Relaxed point defects in AsV3Ag4Hg4O16 (Cmc21)

Each is one defect in a periodic cell, named by the atoms that it adds and removes. Nearby atoms may have rearranged, and its site needn't be the most stable one. Unless it was free, the lattice is the bulk crystal's, which may come from another functional.

V in place of one O atom (Ag16As4Hg16O63V13, charge +7), loosely relaxed in r2SCAN:
112
Lattice="0 -10.8988 0 7.1633 -5.4494 10.1892 -7.1633 -5.4494 10.1892" pbc="T T T"
O 0.023 -5.356 1.319
O 0.02 -10.812 1.524
V 0.032 -6.98 1.77
As 0.027 -1.597 1.799
Ag 0.024 -9.445 3.386
O 0.015 -2.078 3.459
Ag -0.011 -4.654 3.626
O -2.105 -4.968 3.893
O 2.087 -4.985 3.868
O -1.985 -10.34 3.986
O 2.03 -10.331 4.017
Hg -1.782 -12.326 4.961
Hg 1.8 -12.344 4.966
Hg -2.962 -7.068 4.998
Hg 2.948 -7.075 4.963
V 0.008 -7.482 5.506
O -0.015 -5.9 6.097
O -1.385 -14.159 6.218
O 1.36 -14.176 6.228
O -1.21 -8.59 6.23
O 1.212 -8.587 6.26
O -3.525 -11.844 6.605
O 3.494 -11.844 6.629
O 0.001 -11.196 6.573
Ag -3.942 -9.588 6.662
Ag 3.87 -9.58 6.693
O 3.1 -6.101 6.739
Ag -3.585 -3.814 6.686
Ag 3.577 -3.829 6.663
O -3.128 -6.093 6.771
V -0.017 -4.081 6.783
As -0.008 -9.628 7.101
V -3.552 -12.071 8.361
V 3.519 -12.079 8.38
V -3.487 -6.655 8.433
V 3.405 -6.656 8.417
O -0.031 -14.883 8.477
O -3.528 -8.337 8.616
O 3.429 -8.34 8.633
Ag -0.029 -12.491 8.718
O -0.017 -9.108 8.685
O -3.564 -13.715 8.875
O 3.558 -13.73 8.866
O -2.106 -11.321 8.948
O -4.983 -5.964 8.929
O 2.063 -11.362 8.985
O -4.97 -11.294 8.995
O 4.935 -11.298 9.024
O 4.89 -5.986 8.955
Ag -0.045 -6.714 9.152
O 2.09 -5.997 9.336
O -2.197 -6.047 9.425
Hg -5.371 -15.047 10.119
Hg 5.339 -15.02 10.098
Hg -5.391 -9.465 10.089
Hg 5.399 -9.473 10.099
Hg -1.779 -15.04 10.306
Hg 1.764 -15.018 10.29
Hg -1.786 -9.689 10.322
Hg 1.798 -9.662 10.301
O -1.366 -13.139 11.172
O 1.462 -13.171 11.292
O -5.715 -7.682 11.28
O 5.772 -7.682 11.267
O -5.765 -13.23 11.38
O 5.822 -13.217 11.403
Ag -3.576 -12.279 11.372
Ag 3.64 -12.223 11.409
O -1.352 -7.884 11.466
O 1.443 -7.844 11.458
O 0.005 -16.315 11.718
O -3.71 -15.646 11.748
O 3.735 -15.635 11.725
O 0.03 -10.832 11.675
O -3.661 -9.931 11.733
O 3.673 -9.882 11.747
Ag -3.472 -7.049 11.674
Ag 3.562 -7.036 11.656
As 0.026 -12.51 11.958
V 0.036 -7.082 12.121
V -3.708 -15.215 13.408
V 3.753 -15.198 13.39
O -3.791 -13.446 13.409
O 3.864 -13.431 13.424
V -3.677 -9.645 13.449
V 3.664 -9.628 13.468
O -0.025 -12.866 13.624
Ag -0.027 -9.618 13.686
Ag 0.031 -15.199 13.82
O 0.034 -18.213 13.871
O -3.67 -7.966 13.858
O 3.656 -7.955 13.897
O -2.216 -10.344 14.118
O 2.192 -10.326 14.115
O -2.284 -15.8 14.182
O 2.339 -15.758 14.183
Hg 1.819 -17.651 15.264
Hg -1.784 -17.624 15.296
Hg 1.499 -11.873 15.347
Hg -1.518 -11.895 15.356
O -1.455 -13.757 16.375
O 1.406 -13.732 16.359
O -1.435 -19.436 16.503
O 1.42 -19.438 16.55
O -0.002 -16.193 16.571
O -0.022 -10.878 16.938
V -0.015 -14.536 16.996
As -0.015 -20.083 17.192
Ag -0.015 -17.344 18.737
O -0.014 -14.356 18.719
O -0.037 -19.759 18.884
Ag -0.051 -12.019 19.063

V in place of one O atom (Ag16As4Hg16O63V13, charge -1), loosely relaxed in r2SCAN:
112
Lattice="0 -10.8988 0 7.1633 -5.4494 10.1892 -7.1633 -5.4494 10.1892" pbc="T T T"
As -0.119 -1.469 0.744
O -0.211 -10.81 1.407
O 0.226 -5.276 1.827
V 0.096 -7.038 1.9
O 1.203 -2.546 2.099
Ag -0.002 -9.88 3.608
O 0.05 -7.525 3.554
Ag -0.672 -3.373 3.665
O -2.267 -10.335 3.934
O 1.963 -4.86 3.916
O 2.212 -10.438 3.956
O -2.281 -4.963 3.974
Hg 1.318 -12.492 4.817
Hg -1.698 -6.727 5.112
Hg -1.346 -12.127 5.208
Hg 1.752 -6.73 5.166
O -1.361 -8.593 6.198
O -1.272 -14.269 6.43
Ag -3.557 -9.615 6.372
O 1.444 -8.555 6.391
Ag -3.484 -3.889 6.444
O 1.495 -14.229 6.497
O -3.305 -11.992 6.462
O -3.633 -6.18 6.539
Ag 3.451 -9.603 6.631
O 0.097 -5.755 6.632
O 3.58 -11.903 6.757
O 0.016 -10.892 6.847
O 3.554 -6.358 6.819
Ag 3.649 -4.014 6.78
As 0.001 -9.217 7.016
V 0.099 -4.086 7.114
V -3.49 -12.24 8.215
V -3.472 -6.632 8.218
O -3.382 -8.341 8.317
V 3.583 -12.086 8.471
V 3.653 -6.71 8.52
O -5.01 -11.631 8.613
Ag -0.022 -12.263 8.712
O -0.074 -8.841 8.693
O -3.413 -13.879 8.784
O 3.586 -8.396 8.84
O 0.043 -14.602 8.881
Ag 0.156 -6.553 8.946
O -2.07 -5.934 8.893
O 3.608 -13.752 8.967
O -2.249 -11.335 9.027
O 2.162 -11.331 9.071
O 5.01 -11.311 9.112
O -4.85 -6.1 9.158
O 5.141 -6.06 9.186
O 2.336 -5.953 9.308
Hg -5.058 -9.409 9.694
Hg -5.244 -14.93 10.017
Hg 5.347 -14.927 10.152
Hg -1.916 -9.519 10.159
Hg 1.698 -9.538 10.215
Hg 5.32 -9.503 10.233
Hg -1.791 -15.02 10.277
Hg 1.777 -14.889 10.324
O -5.67 -13.131 11.324
O 5.832 -13.035 11.321
Ag -3.801 -6.946 11.35
O -1.445 -13.053 11.394
O 1.389 -12.933 11.386
O -1.572 -7.706 11.362
O 1.286 -7.747 11.409
O -0.083 -16.221 11.619
O 5.684 -7.832 11.582
O -3.647 -15.487 11.651
O 3.558 -15.299 11.722
Ag -3.571 -12.169 11.69
O -0.144 -10.624 11.696
Ag 3.655 -12.302 11.766
O 3.474 -9.974 11.767
Ag 3.474 -6.788 11.77
As -0.052 -12.294 12.022
V -0.135 -6.999 12.028
O -3.532 -9.731 12.104
V -5.417 -9.618 12.296
V -3.64 -15.11 13.405
V 3.524 -15.052 13.478
V 3.44 -9.674 13.485
Ag -0.025 -15.023 13.738
O -0.035 -12.627 13.709
O -0.134 -18.152 13.761
O -3.721 -13.421 13.772
O 3.438 -8 13.826
O 3.536 -13.388 13.938
Ag -0.215 -9.581 13.917
V -3.575 -9.509 13.901
O -2.18 -15.768 14.025
O 2.099 -15.836 14.092
O 1.999 -10.36 14.114
O -3.597 -7.871 14.335
O -2.292 -10.52 14.515
Hg 1.813 -17.696 15.231
Hg 1.787 -12.251 15.236
Hg -1.924 -12.441 15.288
Hg -1.834 -17.552 15.38
O -1.548 -14.21 16.368
O 1.352 -14.08 16.407
O -0.007 -16.561 16.533
O -1.373 -19.454 16.618
O 1.47 -19.435 16.554
O 0.087 -10.949 16.689
V -0.067 -14.892 16.966
As 0.06 -9.305 17.125
Ag 0.146 -12.3 18.521
O -0.107 -14.693 18.679
O 0.08 -20.021 18.85
Ag -0.034 -17.521 18.983

V in place of one O atom (Ag16As4Hg16O63V13, charge +2, atomic moments summing to 0.9 μB), loosely relaxed in r2SCAN:
112
Lattice="0 -10.8988 0 7.1633 -5.4494 10.1892 -7.1633 -5.4494 10.1892" pbc="T T T"
As -0.09 -1.41 0.879
O -0.3 -10.711 1.427
O 0.307 -5.23 1.778
V 0.119 -7.003 1.96
O 0.965 -2.486 2.458
Ag 0.019 -9.716 3.516
Ag -0.878 -3.402 3.508
O 0.109 -7.388 3.649
O 2.109 -10.581 3.946
O -2.149 -10.476 3.947
O -2.304 -5.063 3.942
O 2.068 -4.82 3.994
Hg -1.76 -6.817 5.097
Hg 1.851 -12.194 5.226
Hg -1.749 -12.105 5.173
Hg 1.752 -6.776 5.198
O -1.28 -14.005 5.987
O -1.387 -8.661 6.195
O 1.435 -8.723 6.245
O 1.573 -13.988 6.275
Ag -3.613 -9.553 6.414
O -3.557 -6.113 6.538
O 0.094 -5.503 6.488
O -0.022 -11.045 6.589
Ag -3.45 -3.842 6.628
O -3.585 -11.887 6.665
Ag 3.514 -9.52 6.742
O 3.495 -6.353 6.691
O 3.735 -11.844 6.784
Ag 3.67 -4.017 6.764
V 0.09 -3.827 6.82
As 0.001 -9.366 6.893
V -3.491 -6.544 8.219
O -3.467 -8.253 8.332
V -3.583 -12.109 8.409
V 3.529 -6.63 8.433
O -0.045 -14.434 8.512
V 3.659 -12.083 8.501
O -0.011 -9.044 8.574
Ag 0.054 -6.685 8.685
Ag -0.041 -12.124 8.776
O 3.491 -8.298 8.847
O -3.475 -13.78 8.873
O 3.674 -13.763 8.929
O -5.011 -11.457 9.009
O 2.186 -11.391 9.04
O -2.074 -5.897 8.97
O -2.207 -11.251 9.079
O -4.897 -5.964 9.076
O 4.983 -5.96 9.051
O 2.15 -5.831 9.12
O 5.034 -11.288 9.214
Hg -5.068 -9.106 9.836
Hg -5.276 -14.887 10.05
Hg -1.762 -15.01 10.201
Hg 1.715 -14.953 10.218
Hg 5.324 -14.878 10.191
Hg 1.715 -9.586 10.186
Hg -1.881 -9.507 10.178
Hg 5.279 -9.411 10.201
O -1.448 -13.153 11.328
O 1.401 -13.14 11.313
O -1.572 -7.778 11.329
O 1.289 -7.736 11.29
Ag -3.777 -6.902 11.286
O -5.686 -13.185 11.415
O 5.831 -12.998 11.463
O 5.62 -7.741 11.543
O -0.109 -16.249 11.561
O -0.042 -10.79 11.628
O -3.659 -15.523 11.733
O 3.596 -15.381 11.764
Ag -3.543 -12.251 11.77
Ag 3.599 -12.346 11.808
O 3.454 -9.998 11.769
Ag 3.402 -6.839 11.767
As -0.025 -12.453 11.976
V -0.121 -7.021 11.956
O -3.628 -9.778 12.194
V -5.524 -9.503 12.417
V -3.652 -15.207 13.459
V 3.574 -15.171 13.494
V 3.427 -9.749 13.491
O -0.012 -12.801 13.647
O -0.062 -18.166 13.689
Ag -0.067 -9.561 13.716
Ag -0.008 -15.167 13.762
O -3.708 -13.529 13.845
O 3.587 -13.518 13.95
O 3.454 -8.078 13.889
V -3.411 -9.698 13.955
O -2.213 -15.867 14.087
O 2.158 -15.934 14.107
O 2.004 -10.476 14.126
O -2.026 -10.616 14.37
O -3.3 -8.084 14.354
Hg 1.772 -17.78 15.27
Hg -1.827 -12.492 15.309
Hg 1.759 -12.261 15.287
Hg -1.643 -17.592 15.423
O -1.509 -14.234 16.415
O 1.369 -14.079 16.363
O -1.378 -19.534 16.555
O 1.454 -19.532 16.563
O 0.068 -16.56 16.681
O 0.042 -11.022 16.765
V -0.012 -14.872 17.031
As 0.033 -9.365 17.151
O -0.039 -14.587 18.731
Ag -0.011 -12.21 18.685
O 0.014 -19.994 18.862
Ag 0.002 -17.511 19.05

V in place of one O atom (Ag16As4Hg16O63V13, charge +4, atomic moments summing to 0.9 μB), loosely relaxed in r2SCAN:
112
Lattice="0 -10.8988 0 7.1633 -5.4494 10.1892 -7.1633 -5.4494 10.1892" pbc="T T T"
As -0.075 -1.47 0.874
O -0.204 -10.721 1.315
O 0.231 -5.167 1.651
V 0.089 -6.988 1.963
V 1.272 -3.95 2.367
O 0.625 -2.322 2.56
Ag -0.007 -9.689 3.451
Ag -1.193 -3.218 3.586
O 0.169 -7.277 3.662
O -2.109 -10.527 3.93
O 2.063 -4.558 3.862
O 2.093 -10.478 4.012
O -2.338 -5.128 4.021
Hg 1.841 -12.132 5.22
Hg -1.716 -6.839 5.163
Hg 1.797 -6.724 5.194
Hg -1.765 -11.996 5.404
O -1.335 -14.005 6.097
O 1.543 -13.934 6.21
O -1.387 -8.668 6.28
O 1.44 -8.689 6.327
Ag -3.546 -9.477 6.434
O 0.132 -5.487 6.426
O 3.619 -6.322 6.504
Ag -3.452 -4.021 6.6
O -0.01 -11.035 6.696
Ag 3.59 -9.506 6.651
O -3.54 -6.367 6.737
Ag 3.646 -3.933 6.705
O 3.781 -11.85 6.785
O -3.681 -11.81 6.782
V 0.102 -3.816 6.814
As 0.028 -9.349 6.974
V 3.59 -6.626 8.29
V -3.425 -6.573 8.439
O 0.052 -14.467 8.518
V -3.651 -12.169 8.497
V 3.682 -12.113 8.504
O -0.013 -9.019 8.656
O 3.524 -8.281 8.729
Ag 0.103 -6.665 8.669
O -3.568 -13.853 8.827
Ag -0.002 -12.17 8.825
O 3.723 -13.793 8.919
O -3.261 -8.286 8.85
O 5.029 -5.971 8.919
O -2.008 -5.788 9.023
O 2.223 -5.808 8.968
O 2.205 -11.446 9.072
Hg -5.107 -9.199 9.143
O -5.062 -11.518 9.219
O -2.235 -11.414 9.181
O 5.046 -11.318 9.242
O -4.854 -5.967 9.174
Hg -5.368 -14.922 10.092
Hg 1.752 -15.021 10.226
Hg -1.715 -14.925 10.202
Hg 5.322 -14.949 10.182
Hg 1.793 -9.595 10.15
Hg 5.201 -9.425 10.192
Hg -1.749 -9.699 10.283
O 1.372 -7.794 11.315
O -5.733 -13.189 11.433
O -1.456 -13.187 11.41
O 5.538 -7.676 11.402
O 1.39 -13.336 11.538
O 5.82 -13.056 11.535
O -1.491 -7.98 11.47
O -0.095 -16.348 11.559
O 0.07 -10.878 11.634
Ag -3.593 -12.367 11.744
O -4.284 -9.224 11.708
Ag -3.168 -6.547 11.702
O 3.627 -15.365 11.777
O -3.709 -15.315 11.824
Ag 3.579 -12.425 11.828
O 3.455 -10.097 11.81
Ag 3.382 -6.813 11.808
V -0.042 -7.101 11.998
As -0.016 -12.512 12.059
V -3.488 -9.409 13.389
V 3.605 -15.2 13.521
V 3.396 -9.838 13.524
V -3.669 -15.073 13.561
O -2.285 -10.587 13.574
O 0.009 -18.187 13.729
Ag 0.025 -15.22 13.768
O -0.117 -12.798 13.755
Ag -0.113 -9.639 13.767
O 3.471 -8.158 13.898
O 3.614 -13.564 14.035
O -3.729 -13.394 13.987
O 2.191 -15.974 14.131
O -2.229 -15.756 14.145
O -3.211 -7.907 14.057
O 1.959 -10.537 14.163
Hg -1.841 -12.236 15.199
Hg 1.821 -17.836 15.279
Hg 1.802 -12.339 15.3
Hg -1.647 -17.612 15.401
O -1.329 -8.824 16.261
O -1.411 -14.127 16.465
O 1.434 -14.124 16.459
O 1.492 -19.608 16.551
O 0.022 -16.562 16.626
O 0.053 -11.127 16.697
V -0.015 -14.89 17.031
As 0.041 -9.452 17.048
Ag 0.034 -12.197 18.695
O -0.049 -20.056 18.754
O -0.022 -14.693 18.817
Ag -0.049 -17.644 18.933

V in place of one Hg atom (Ag16As4Hg15O64V13, charge +3), loosely relaxed in r2SCAN:
112
Lattice="0 -10.8988 0 7.1633 -5.4494 10.1892 -7.1633 -5.4494 10.1892" pbc="T T T"
O 0.101 -5.466 1.331
O 0.021 -10.727 1.364
V 0.016 -7.13 1.669
As -0.008 -1.483 1.73
O 0.106 -7.384 3.366
O 0.059 -1.841 3.401
Ag -0.013 -4.208 3.476
Ag -0.101 -9.673 3.566
O 2.084 -10.468 3.877
O -2.219 -10.48 4.031
O -2.121 -5.095 3.968
O 2.144 -4.952 3.977
Hg -1.758 -12.26 5.062
Hg 1.821 -12.232 5.08
Hg -1.728 -6.856 5.079
Hg 1.734 -6.752 5.15
O -1.353 -14.019 6.169
O 1.522 -13.997 6.249
O -1.467 -8.59 6.275
O 1.384 -8.599 6.287
Ag -3.398 -4.062 6.326
O -0.047 -10.978 6.527
O 0.079 -5.515 6.533
O 3.816 -11.793 6.551
Ag 3.589 -9.41 6.678
O 3.53 -6.308 6.719
Ag 3.746 -3.968 6.715
O -3.618 -11.879 6.799
Ag -3.598 -9.484 6.754
O -3.573 -6.322 6.819
As -0.035 -9.324 6.896
V 0.082 -3.833 6.864
V 3.658 -12.025 8.325
V 3.627 -6.591 8.436
V -3.711 -12.097 8.474
V -3.541 -6.537 8.512
O 0.036 -14.433 8.581
Ag 0.026 -12.118 8.634
O -0.082 -9.057 8.597
Ag 0.13 -6.686 8.669
O 3.576 -13.662 8.801
O 2.226 -11.199 8.823
O 3.642 -8.269 8.804
O -3.664 -8.191 8.908
O -5.099 -11.305 9.049
O 5.091 -5.836 8.999
O -3.928 -13.87 9.088
O 5.016 -11.296 9.085
O -2.057 -5.903 9.125
O -2.306 -11.441 9.155
O 2.23 -5.903 9.2
O -4.87 -5.548 9.243
V -5.079 -14.793 10.003
Hg 5.387 -15.032 10.213
Hg 1.849 -14.926 10.18
Hg 1.806 -9.564 10.18
Hg -5.453 -9.519 10.245
Hg -1.814 -9.542 10.21
Hg 5.384 -9.451 10.163
Hg -1.534 -15.119 10.3
O -5.849 -13.489 11.01
O 1.422 -13.069 11.208
O -5.761 -7.601 11.184
O -1.424 -13.259 11.314
O 5.681 -13.207 11.283
O 5.721 -7.662 11.333
O -4.045 -15.28 11.43
O -1.481 -7.701 11.365
O 1.33 -7.906 11.507
O -0.109 -10.811 11.569
O 0.068 -16.308 11.669
O 3.55 -15.483 11.821
Ag 3.607 -12.338 11.811
O -3.577 -9.964 11.813
O 3.612 -10 11.768
Ag -3.608 -6.879 11.757
Ag 3.466 -6.915 11.822
As -0.011 -12.473 11.923
Ag -3.45 -12.208 11.945
V -0.063 -7.063 12.085
V -3.8 -15.091 13.276
V 3.513 -15.215 13.537
V 3.612 -9.77 13.493
O -2.339 -15.834 13.635
O 0.009 -12.764 13.603
V -3.586 -9.68 13.554
Ag -0.116 -15.144 13.83
O -3.776 -13.466 13.801
Ag 0.044 -9.693 13.759
O -0.203 -18.221 13.854
O 3.541 -13.537 13.904
O 3.594 -8.117 13.934
O -3.58 -8.006 13.908
O 2.181 -10.5 14.146
O 2.078 -15.958 14.175
O -2.165 -10.383 14.299
Hg -1.782 -17.726 15.294
Hg 1.736 -17.743 15.317
Hg 1.827 -12.309 15.255
Hg -1.791 -12.204 15.311
O -1.404 -14.049 16.25
O 1.477 -14.074 16.412
O 1.635 -19.535 16.544
O -0.003 -16.436 16.641
O 0.223 -11.026 16.877
O -1.154 -19.442 16.996
V 0.004 -14.762 17.008
As 0.278 -9.387 17.275
O -0.024 -14.483 18.725
Ag -0.106 -17.62 18.753
O 0.545 -20.026 19.015
Ag 0.162 -12.185 18.957

V in place of one Hg atom (Ag16As4Hg15O64V13, charge +2, atomic moments summing to 0.9 μB), loosely relaxed in r2SCAN:
112
Lattice="0 -10.8988 0 7.1633 -5.4494 10.1892 -7.1633 -5.4494 10.1892" pbc="T T T"
O 0.08 -5.449 1.321
O 0.081 -10.732 1.354
V 0.046 -7.117 1.68
As 0.015 -1.483 1.74
O 0.108 -7.357 3.395
O 0.048 -1.833 3.415
Ag -0.017 -4.215 3.493
Ag -0.091 -9.655 3.552
O 2.09 -10.465 3.908
O -2.216 -10.476 4.016
O -2.126 -5.095 3.968
O 2.149 -4.942 3.97
Hg -1.771 -12.267 5.055
Hg 1.817 -12.233 5.087
Hg -1.73 -6.856 5.089
Hg 1.745 -6.78 5.12
O -1.35 -14.023 6.18
O 1.523 -14.002 6.257
O -1.466 -8.593 6.292
O 1.381 -8.614 6.298
Ag -3.404 -4.062 6.433
O -0.064 -10.992 6.527
O 0.081 -5.526 6.499
O 3.793 -11.79 6.564
Ag 3.584 -9.405 6.648
Ag -3.605 -9.473 6.749
O 3.51 -6.324 6.713
Ag 3.738 -3.973 6.691
O -3.604 -11.885 6.777
O -3.582 -6.336 6.819
As -0.038 -9.34 6.901
V 0.081 -3.849 6.863
V 3.63 -12.023 8.329
V 3.627 -6.592 8.43
V -3.713 -12.093 8.46
V -3.52 -6.553 8.526
O 0.033 -14.475 8.58
Ag -0.012 -12.153 8.639
O -0.079 -9.071 8.599
Ag 0.136 -6.687 8.667
O 3.556 -13.66 8.8
O 2.185 -11.212 8.831
O 3.651 -8.263 8.809
O -3.613 -8.214 8.927
O -3.937 -13.835 9.031
O -5.101 -11.254 8.988
O 5.094 -5.82 8.977
O -2.303 -11.44 9.144
O 4.988 -11.293 9.095
O -2.023 -5.885 9.097
O 2.234 -5.903 9.193
O -4.843 -5.628 9.251
V -5.083 -14.789 9.99
Hg 5.401 -15.024 10.184
Hg 1.818 -14.933 10.187
Hg 1.807 -9.566 10.177
Hg -5.448 -9.523 10.24
Hg -1.834 -9.531 10.194
Hg 5.4 -9.456 10.191
Hg -1.61 -15.113 10.328
O -5.77 -13.4 11.101
O 1.408 -13.071 11.216
O -5.745 -7.656 11.248
O -1.446 -13.258 11.341
O 5.72 -13.243 11.286
O 5.731 -7.639 11.34
O -1.458 -7.7 11.357
O -3.991 -15.329 11.485
O 1.36 -7.902 11.495
O -0.123 -10.813 11.555
O 0.087 -16.309 11.666
O 3.541 -15.458 11.822
Ag 3.624 -12.355 11.785
O -3.568 -9.979 11.811
O 3.622 -9.996 11.767
Ag 3.487 -6.898 11.804
Ag -3.58 -6.831 11.768
As -0.024 -12.467 11.926
Ag -3.575 -12.251 11.879
V -0.039 -7.063 12.077
V -3.779 -15.106 13.293
V 3.516 -15.202 13.538
V 3.613 -9.768 13.495
V -3.579 -9.68 13.544
O 0.016 -12.752 13.606
O -2.317 -15.841 13.716
O -0.175 -18.223 13.841
Ag -0.101 -15.127 13.834
O -3.765 -13.473 13.816
Ag 0.034 -9.699 13.757
O 3.54 -13.529 13.924
O 3.603 -8.115 13.933
O -3.56 -8.007 13.899
O 2.177 -10.502 14.123
O 2.082 -15.953 14.176
O -2.162 -10.392 14.292
Hg -1.779 -17.711 15.29
Hg 1.743 -17.74 15.31
Hg 1.83 -12.282 15.277
Hg -1.799 -12.212 15.294
O -1.417 -14.049 16.25
O 1.461 -14.065 16.42
O 1.604 -19.54 16.5
O -0.019 -16.431 16.664
O 0.191 -11.021 16.838
O -1.187 -19.442 16.934
V -0.01 -14.754 17.014
As 0.247 -9.381 17.246
O -0.055 -14.459 18.727
Ag -0.119 -17.61 18.802
O 0.52 -20.027 18.971
Ag 0.181 -12.165 18.952

As in place of one O atom (Ag16As5Hg16O63V12, charge +1), loosely relaxed in r2SCAN:
112
Lattice="0 -10.8988 0 7.1633 -5.4494 10.1892 -7.1633 -5.4494 10.1892" pbc="T T T"
O -0.092 -10.581 1.427
O -0.127 -5.184 1.415
As -0.029 -1.362 1.698
V -0.046 -6.868 1.827
O 0.051 -12.674 3.367
Ag 0.036 -4.12 3.546
Ag -0.089 -9.478 3.564
O -0.02 -7.15 3.56
O -2.208 -10.446 3.91
O 2.065 -10.424 3.857
O -2.162 -4.973 4.041
O 2.212 -4.932 4.007
Hg -1.774 -12.234 5.017
Hg 1.806 -12.178 5.103
Hg -1.784 -6.776 5.147
Hg 1.734 -6.768 5.133
O -1.357 -14.013 6.161
O 1.463 -14.002 6.239
O -1.436 -8.638 6.181
O 1.398 -8.644 6.261
O -0.041 -11.009 6.484
Ag -3.61 -9.588 6.489
O 0.016 -5.533 6.514
Ag -3.447 -4.042 6.487
O -3.606 -11.924 6.612
O 3.645 -11.809 6.643
Ag 3.538 -9.453 6.744
O 3.509 -6.383 6.696
Ag 3.608 -4.009 6.668
O -3.716 -6.335 6.782
As -0.032 -9.35 6.862
V 0.036 -3.85 6.867
V -3.641 -12.229 8.328
V 3.53 -12.073 8.383
V -3.537 -6.81 8.421
V 3.523 -6.596 8.422
O -0.034 -14.476 8.597
Ag -0.034 -12.142 8.636
O -0.063 -9.077 8.553
O -3.262 -8.461 8.576
O -3.545 -13.907 8.716
Ag -0.068 -6.701 8.698
O 3.462 -13.732 8.813
O -5.14 -11.586 8.941
O 2.107 -11.254 8.948
O 3.643 -8.262 8.858
O -2.276 -11.456 9.023
O 4.91 -5.733 9.012
O 4.926 -11.38 9.092
O 2.076 -5.925 9.071
O -2.251 -5.953 9.164
O -5.101 -6.555 9.402
Hg -5.358 -14.901 10.133
Hg -5.398 -9.804 10.057
Hg 1.731 -14.962 10.18
Hg -1.783 -14.938 10.164
Hg 5.315 -14.886 10.182
Hg -1.771 -9.697 10.21
Hg 1.827 -9.523 10.177
Hg 5.371 -9.502 10.231
As -5.015 -7.497 10.963
O -1.199 -7.825 11.228
O 1.406 -13.087 11.28
O 5.741 -13.137 11.338
O 5.719 -7.532 11.258
O -1.446 -13.141 11.375
O -5.756 -12.929 11.406
O 1.571 -7.785 11.419
O 0.044 -16.269 11.54
O -3.782 -15.167 11.61
O -0.029 -10.758 11.641
O 3.495 -15.329 11.774
Ag 3.583 -12.313 11.799
Ag -3.611 -12.219 11.813
O 3.653 -9.965 11.794
Ag 3.595 -6.782 11.799
As -0.008 -12.429 11.97
O -3.36 -9.902 11.977
V 0.119 -7.03 11.981
Ag -2.93 -6.688 12.128
V -3.72 -15.079 13.389
V 3.52 -15.128 13.502
V 3.59 -9.706 13.521
O -0.042 -18.172 13.722
Ag -0.081 -15.146 13.719
O 0.018 -12.763 13.65
V -3.46 -9.69 13.681
O -2.295 -15.937 13.822
Ag 0.036 -9.622 13.802
O 3.558 -8.035 13.932
O -3.668 -13.469 13.96
O 3.546 -13.467 13.978
O 2.112 -15.895 14.132
O 2.17 -10.472 14.125
O -3.431 -8.012 14.124
O -2.068 -10.448 14.397
Hg 1.766 -17.775 15.263
Hg -1.825 -12.342 15.292
Hg 1.775 -12.31 15.257
Hg -1.744 -17.714 15.359
O -1.474 -14.207 16.231
O 1.382 -14.14 16.417
O 1.495 -19.617 16.476
O -0.032 -16.587 16.573
O -1.326 -19.538 16.771
O 0.09 -11.096 16.758
V -0.06 -14.902 16.963
As 0.114 -9.443 17.154
O -0.163 -14.646 18.676
Ag -0.378 -12.38 18.659
O 0.216 -20.147 18.879
Ag -0.187 -17.683 18.876
